Relaxed point defects in CdS (P63mc)

Each is one defect in a periodic cell, named by the atoms that it adds and removes. Nearby atoms may have rearranged, and its site needn't be the most stable one. Unless it was free, the lattice is the bulk crystal's, which may come from another functional.

One interstitial N atom (Cd24NS24, charge -3), relaxed in r2SCAN+rVV10:
49
Lattice="8.2896 0 -6.7334 -4.1448 7.179 -6.7334 4.1448 7.179 6.7334" pbc="T T T"
N 4.134 7.169 -11.853
Cd 4.145 5.225 -10.42
Cd 2.45 8.163 -10.413
Cd 5.855 8.165 -10.405
S 4.118 4.85 -7.72
S 6.166 8.313 -7.709
S 2.147 8.359 -7.721
Cd 6.274 5.916 -6.87
Cd 1.985 5.951 -6.884
Cd 4.164 9.649 -6.867
Cd 4.117 2.495 -6.822
Cd 0.104 9.534 -6.826
Cd 8.206 9.5 -6.822
Cd 8.302 1.977 -6.38
Cd -2.437 6.167 -6.375
Cd 6.545 13.37 -6.36
S 4.334 2.323 -4.283
S 2.232 5.87 -4.286
S 6.268 6.162 -4.272
S -0.145 9.458 -4.286
S 3.981 9.506 -4.272
S 8.271 9.777 -4.282
S 8.311 2.905 -3.94
S -1.62 5.743 -3.932
S 5.762 12.906 -3.912
Cd 4.348 4.724 -3.458
Cd 1.925 8.248 -3.46
Cd 6.194 8.573 -3.456
Cd 0.382 4.55 -3.144
Cd 8.356 5.231 -3.145
Cd 3.726 11.769 -3.136
S 2.168 1.215 -0.927
S 4.215 4.792 -0.897
S 2.036 8.302 -0.897
S 6.165 8.429 -0.893
S 10.284 8.436 -0.925
S -0.039 11.871 -0.926
S 0.065 4.526 -0.646
S 8.472 4.967 -0.644
S 3.878 12.022 -0.636
Cd 2.068 5.9 -0.028
Cd 6.282 6.015 -0.029
Cd 4.069 9.597 -0.023
S 6.029 5.918 2.488
S 2.121 6.198 2.484
S 4.306 9.461 2.494
Cd 3.964 4.669 3.311
Cd 6.418 8.281 3.307
Cd 2.069 8.608 3.315

One interstitial N atom (Cd24NS24, charge +3), loosely relaxed in r2SCAN+rVV10:
49
Lattice="8.2896 0 -6.7334 -4.1448 7.179 -6.7334 4.1448 7.179 6.7334" pbc="T T T"
N 5.206 8.964 -11.737
Cd 1.937 8.208 -10.014
S 6.136 8.451 -7.588
Cd 7.664 2.671 -7.507
S 4.199 4.753 -7.543
S 2.018 8.317 -7.55
Cd 8.238 9.596 -6.774
Cd 2.135 5.919 -6.72
Cd 6.174 6.093 -6.71
Cd 4.062 9.539 -6.687
Cd 6.182 13.085 -6.701
Cd 0.169 9.607 -6.511
S 7.948 2.576 -4.724
S 4.262 2.382 -4.299
S 6.296 5.933 -4.193
S 2.216 6.009 -4.216
S 4.248 9.54 -4.186
S 8.27 9.524 -4.248
S 6.349 13.125 -4.202
S -1.993 5.839 -4.13
S 0.197 9.536 -4.049
Cd 0.196 4.802 -3.46
Cd 4.223 4.746 -3.409
Cd 4.272 11.91 -3.39
Cd 8.385 4.939 -3.27
Cd 6.269 8.319 -3.301
Cd 0.123 11.948 -3.306
Cd 8.355 11.854 -3.321
Cd -1.708 8.144 -3.25
Cd 2.275 8.335 -3.234
S 10.099 8.165 -1.084
S 4.092 4.624 -0.892
S -0.024 5.02 -0.94
S 4.168 12.019 -0.85
S 8.253 4.725 -0.812
S 6.086 8.316 -0.753
S 0.008 12.025 -0.813
S 2.056 8.375 -0.727
Cd 6.139 5.88 -0.065
Cd 2.137 5.951 -0.05
Cd 8.206 9.526 -0.131
Cd 4.076 9.65 0.04
Cd 2.095 12.935 0.14
S 1.542 1.478 0.199
S 2.186 5.783 2.456
S 6.321 5.878 2.499
Cd 6.285 8.315 2.697
S 4.154 9.532 2.65
Cd 2.01 8.208 3.091

One interstitial N atom (Cd24NS24, charge -2, atomic moments summing to 0.7 μB), relaxed in r2SCAN+rVV10:
49
Lattice="8.2896 0 -6.7334 -4.1448 7.179 -6.7334 4.1448 7.179 6.7334" pbc="T T T"
N 4.234 7.166 -11.842
Cd 4.117 5.126 -10.32
Cd 2.386 8.211 -10.286
Cd 5.92 8.236 -10.348
S 4.121 4.827 -7.685
S 6.177 8.327 -7.702
S 2.157 8.363 -7.661
Cd 4.147 2.461 -6.794
Cd 6.256 5.935 -6.846
Cd 2.003 5.952 -6.846
Cd 8.23 9.485 -6.784
Cd 0.105 9.56 -6.814
Cd 4.182 9.656 -6.834
Cd 8.372 2.042 -6.457
Cd -2.345 6.13 -6.516
Cd 6.588 13.326 -6.396
S 4.308 2.345 -4.258
S 2.164 5.902 -4.266
S 6.213 6.151 -4.269
S -0.133 9.482 -4.277
S 4.01 9.533 -4.256
S 8.285 9.729 -4.244
S 8.252 2.834 -4.016
S -1.751 5.783 -4.043
S 5.821 12.984 -3.966
Cd 4.273 4.743 -3.441
Cd 1.948 8.29 -3.44
Cd 6.194 8.549 -3.426
Cd 0.275 4.58 -3.219
Cd 8.272 5.169 -3.173
Cd 3.772 11.821 -3.192
S 2.191 1.217 -0.945
S 4.202 4.801 -0.887
S 2.042 8.303 -0.887
S 6.196 8.418 -0.874
S 10.347 8.405 -0.861
S -0.005 11.852 -0.92
S 0.033 4.572 -0.717
S 8.475 4.949 -0.678
S 3.944 11.997 -0.688
Cd 2.053 5.899 -0.038
Cd 6.288 6 -0.036
Cd 4.084 9.574 -0.034
S 6.035 5.937 2.484
S 2.062 6.133 2.488
S 4.252 9.467 2.491
Cd 3.974 4.696 3.308
Cd 6.378 8.313 3.278
Cd 2.069 8.521 3.352

One interstitial N atom (Cd24NS24, charge +2, atomic moments summing to 0.6 μB), loosely relaxed in r2SCAN+rVV10:
49
Lattice="8.2896 0 -6.7334 -4.1448 7.179 -6.7334 4.1448 7.179 6.7334" pbc="T T T"
Cd 2.059 8.24 -10.06
S 1.967 8.358 -7.571
S 6.11 8.451 -7.586
S 4.162 4.768 -7.54
Cd 7.707 2.667 -7.409
Cd 8.226 9.584 -6.773
Cd 2.095 5.964 -6.747
Cd 6.16 6.087 -6.707
Cd 4.018 9.555 -6.69
Cd 6.182 13.083 -6.716
Cd -2.107 5.936 -6.603
Cd 0.018 9.576 -6.547
N -2.986 8.9 -4.969
S 7.99 2.509 -4.708
S 4.262 2.363 -4.271
S 6.296 5.941 -4.187
S 2.218 6 -4.231
S 8.275 9.525 -4.244
S 4.264 9.557 -4.182
S 6.319 13.106 -4.205
S -1.985 5.811 -4.121
S 0.236 9.535 -4.065
Cd 0.202 4.787 -3.454
Cd 4.224 4.737 -3.411
Cd 8.38 4.796 -3.366
Cd 6.278 8.316 -3.296
Cd 0.112 11.938 -3.299
Cd 4.253 11.924 -3.347
Cd 8.344 11.864 -3.326
Cd -1.662 8.129 -3.244
Cd 2.298 8.326 -3.242
S 10.112 8.189 -1.058
S 4.112 4.653 -0.889
S 8.267 4.724 -0.868
S -0.034 5.026 -0.941
S 0.012 12.003 -0.801
S 4.105 12.052 -0.816
S 6.084 8.342 -0.742
S 2.052 8.367 -0.733
Cd 6.17 5.881 -0.089
Cd 8.214 9.542 -0.101
Cd 2.138 5.938 -0.038
Cd 4.055 9.672 0.042
S 1.614 1.45 0.157
S 2.183 5.802 2.471
S 6.31 5.868 2.485
S 4.155 9.522 2.644
Cd 6.288 8.306 2.694
Cd 2.01 8.215 3.127

One interstitial N atom (Cd48NS48, charge -1), relaxed in r2SCAN+rVV10:
97
Lattice="0 0 13.4667 12.4345 7.179 0 0 14.3581 0" pbc="T T T"
Cd 2.113 6.016 0.046
Cd 6.236 5.976 0.017
Cd 8.298 9.596 0.043
Cd 10.399 13.184 0.014
Cd 4.074 16.688 0.037
Cd 8.285 16.751 0.062
S 2.826 13.184 2.343
S 6.24 5.923 2.548
S 10.29 6.011 2.481
S 4.239 9.391 2.479
S 0.036 9.743 2.539
S 12.337 9.713 2.46
S 6.458 13.157 2.503
S 10.466 13.279 2.543
S 4.017 2.378 2.575
S 2.115 6.05 2.577
S 8.299 9.602 2.575
S 8.242 16.725 2.59
Cd 10.385 8.378 3.342
Cd 4.555 11.709 3.35
Cd 6.092 15.511 3.337
Cd 4.15 4.765 3.376
Cd 0.052 4.864 3.401
Cd 6.302 8.282 3.407
Cd 2.056 8.469 3.372
Cd 8.489 11.991 3.406
Cd 10.412 15.678 3.367
Cd 8.307 19.11 3.4
Cd 12.389 19.319 3.433
Cd 1.84 1.355 3.527
N 1.632 13.515 3.547
S 4.269 11.928 5.845
Cd 2.087 13.228 5.844
S 0.01 4.833 5.935
S 4.183 4.838 5.918
S 8.298 4.821 5.934
S 2.08 8.401 5.911
S 6.244 8.399 5.934
S 10.394 8.4 5.89
S 8.337 11.998 5.933
S 6.233 15.592 5.886
S 10.383 15.585 5.907
S 12.333 19.103 6.007
S 2.099 1.409 6.071
Cd 2.103 6.002 6.743
Cd 8.326 9.595 6.723
Cd 6.25 13.215 6.74
Cd 8.312 16.777 6.727
Cd 4.233 2.47 6.818
Cd 6.24 6.018 6.773
Cd 10.354 6.036 6.807
Cd 0.017 9.564 6.807
Cd 4.146 9.582 6.765
Cd 12.395 9.634 6.83
Cd 10.384 13.214 6.769
S 2.122 13.18 8.923
S 4.184 2.422 9.343
S 2.118 6.013 9.283
S 6.233 5.999 9.31
S 10.38 6.016 9.334
S 0.027 9.595 9.335
S 4.179 9.597 9.29
S 8.313 9.608 9.262
S 6.255 13.192 9.272
S 10.4 13.208 9.304
S 8.309 16.763 9.272
S 0.009 2.428 9.352
Cd 0.148 12.066 9.971
Cd 4.086 12.055 9.989
Cd 2.1 15.448 9.978
Cd 0.044 4.834 10.122
Cd 2.11 8.402 10.122
Cd 6.255 8.404 10.108
Cd 10.364 8.412 10.135
Cd 8.322 11.995 10.102
Cd 6.247 15.57 10.144
Cd 10.381 15.602 10.149
Cd 8.309 19.147 10.115
Cd 4.165 4.805 10.167
S 0.015 12 12.545
S 4.211 11.966 12.536
S 2.062 15.504 12.541
S 6.26 8.365 12.643
S 8.344 11.975 12.637
S 8.297 19.126 12.648
S 0.046 4.831 12.652
S 4.154 4.761 12.699
S 2.089 8.401 12.659
S 10.362 8.404 12.664
S 6.211 15.573 12.679
S 10.376 15.592 12.682
Cd 0.051 2.404 13.389
Cd 4.185 9.607 13.42
Cd 2.094 13.095 13.443
Cd 6.246 13.159 13.449
Cd 10.379 20.347 13.413
Cd 0.025 9.639 13.463

One interstitial N atom (Cd48NS48, charge +1, atomic moments summing to 1.3 μB), relaxed in r2SCAN+rVV10:
97
Lattice="0 0 13.4667 12.4345 7.179 0 0 14.3581 0" pbc="T T T"
N 10.798 6.344 1.735
S 0.016 2.395 2.5
S 2.073 5.986 2.493
S 6.178 6.009 2.493
S 8.276 9.546 2.493
S 4.136 9.579 2.522
S 10.361 13.148 2.515
S 2.069 13.167 2.508
S 6.219 13.154 2.485
S 8.296 16.7 2.492
S 12.416 16.735 2.497
S 4.159 16.754 2.528
S 10.326 20.285 3.172
Cd 0.016 4.8 3.326
Cd 2.072 8.361 3.334
Cd 4.16 11.976 3.327
Cd 8.276 11.959 3.315
Cd 6.21 15.518 3.348
Cd 2.088 15.56 3.346
Cd 4.113 4.789 3.354
Cd 6.195 8.389 3.373
Cd 10.366 15.526 3.375
Cd 10.367 8.706 3.534
Cd 7.957 18.95 3.466
Cd 0.287 11.783 3.551
S 8.288 11.975 5.849
S 0.01 4.799 5.861
S 4.161 4.79 5.882
S 2.081 8.373 5.864
S 6.215 8.37 5.893
S 4.162 11.969 5.863
S 2.081 15.557 5.872
S 6.228 15.562 5.879
S 10.358 15.552 5.896
S 8.294 19.138 5.944
S 10.37 8.413 6.009
S 0.036 11.947 6.025
Cd 0.06 2.436 6.742
Cd 2.083 5.983 6.706
Cd 4.141 9.583 6.704
Cd 8.244 9.617 6.733
Cd 10.362 13.146 6.703
Cd 2.14 13.19 6.744
Cd 6.225 13.169 6.712
Cd 4.153 16.752 6.704
Cd 6.209 5.993 6.756
Cd 10.372 5.989 6.764
Cd 0.009 9.505 6.755
Cd 8.292 16.726 6.76
S 2.083 5.988 9.239
S 4.141 9.587 9.237
S 10.366 13.149 9.235
S 6.228 13.168 9.242
S 4.149 16.75 9.237
S 0.05 2.42 9.258
S 6.214 5.991 9.279
S 10.369 5.987 9.292
S 0.004 9.529 9.272
S 8.25 9.599 9.251
S 2.116 13.186 9.265
S 8.298 16.744 9.281
Cd 10.365 8.441 9.956
Cd 0.053 11.941 9.982
Cd 0.012 4.811 10.083
Cd 4.135 4.775 10.07
Cd 8.275 4.779 10.075
Cd 2.099 8.368 10.09
Cd 6.195 8.388 10.086
Cd 4.17 11.965 10.091
Cd 8.295 11.983 10.092
Cd 10.362 15.526 10.091
Cd 2.095 15.565 10.115
Cd 6.207 15.554 10.074
S 10.354 8.479 12.493
S 0.06 11.923 12.524
S 0.011 4.793 12.617
S 4.146 4.775 12.606
S 8.285 4.787 12.63
S 2.085 8.377 12.621
S 6.206 8.383 12.62
S 4.148 11.969 12.623
S 8.292 11.979 12.622
S 10.365 15.542 12.624
S 2.072 15.553 12.647
S 6.207 15.57 12.609
Cd 10.412 6.037 12.988
Cd 2.086 5.984 13.422
Cd 6.202 5.991 13.41
Cd 0.002 9.564 13.411
Cd 8.282 9.577 13.408
Cd 12.424 9.573 13.421
Cd 2.064 13.152 13.426
Cd 6.217 13.179 13.416
Cd 10.374 13.15 13.446
Cd 8.293 16.738 13.41
Cd 4.144 2.397 13.46
Cd 4.141 9.582 13.455

One interstitial N atom (Cd48NS48, atomic moments summing to 0.7 μB), relaxed in r2SCAN+rVV10:
97
Lattice="0 0 13.4667 12.4345 7.179 0 0 14.3581 0" pbc="T T T"
Cd 2.109 6.012 0.022
Cd 8.307 9.592 0.021
Cd 8.309 16.754 0.029
S 10.288 6.043 2.449
S 2.644 12.966 2.411
S 6.228 5.921 2.514
S 4.239 9.471 2.471
S 12.403 9.63 2.458
S 0.062 9.735 2.535
S 6.444 13.199 2.461
S 10.481 13.236 2.516
S 4.076 16.679 2.536
S 2.122 6.035 2.554
S 8.291 9.609 2.554
S 8.309 16.745 2.559
Cd 4.152 4.734 3.339
Cd 10.371 8.406 3.335
Cd 10.451 15.631 3.335
Cd 0.068 4.818 3.364
Cd 6.28 8.284 3.367
Cd 2.092 8.453 3.355
Cd 4.66 11.745 3.429
Cd 8.467 12.004 3.379
Cd 6.201 15.554 3.352
Cd 8.302 19.131 3.371
Cd 1.933 1.352 3.524
Cd 12.233 19.262 3.505
N 1.633 13.409 3.607
S 0.025 4.807 5.898
S 4.183 4.802 5.877
S 8.304 4.806 5.902
S 2.104 8.385 5.89
S 6.248 8.377 5.898
S 10.398 8.386 5.873
S 4.278 11.925 5.888
S 8.335 11.986 5.904
S 6.251 15.573 5.888
S 10.392 15.556 5.873
S 2.102 1.344 6.024
S 12.329 19.077 6.014
Cd 2.083 13.17 6.078
Cd 2.112 5.983 6.711
Cd 6.235 5.993 6.739
Cd 8.321 9.583 6.694
Cd 10.399 13.186 6.742
Cd 8.337 16.766 6.707
Cd 4.236 2.446 6.789
Cd 10.33 6.032 6.8
Cd 0.025 9.504 6.785
Cd 4.169 9.549 6.768
Cd 12.402 9.62 6.798
Cd 6.28 13.206 6.768
S 2.12 13.161 8.945
S 8.317 9.593 9.231
S 8.327 16.753 9.247
S 0.025 2.413 9.317
S 2.124 6.002 9.25
S 6.237 5.988 9.274
S 10.378 6.008 9.319
S 0.036 9.577 9.309
S 4.181 9.587 9.29
S 6.255 13.177 9.291
S 10.411 13.192 9.274
S 4.183 16.763 9.309
Cd 0.12 12.034 9.96
Cd 4.095 12.031 10.01
Cd 2.105 15.448 9.969
Cd 0.056 4.821 10.093
Cd 4.17 4.795 10.128
Cd 2.112 8.381 10.111
Cd 6.264 8.389 10.083
Cd 10.371 8.413 10.106
Cd 8.34 11.977 10.077
Cd 6.26 15.571 10.111
Cd 10.391 15.582 10.127
Cd 8.304 19.134 10.091
S 0.017 11.993 12.533
S 2.086 15.55 12.538
S 0.048 4.824 12.628
S 2.092 8.399 12.648
S 6.263 8.379 12.62
S 10.37 8.403 12.638
S 4.172 11.989 12.573
S 8.348 11.968 12.611
S 6.238 15.577 12.647
S 8.297 19.13 12.623
S 4.159 4.781 12.662
S 10.394 15.587 12.661
Cd 0.04 2.412 13.375
Cd 6.241 5.99 13.448
Cd 4.187 9.601 13.4
Cd 2.062 13.175 13.376
Cd 6.26 13.16 13.389
Cd 10.378 20.344 13.372
Cd 0.033 9.634 13.456
Cd 10.402 13.181 13.453
Cd 4.13 16.729 13.456
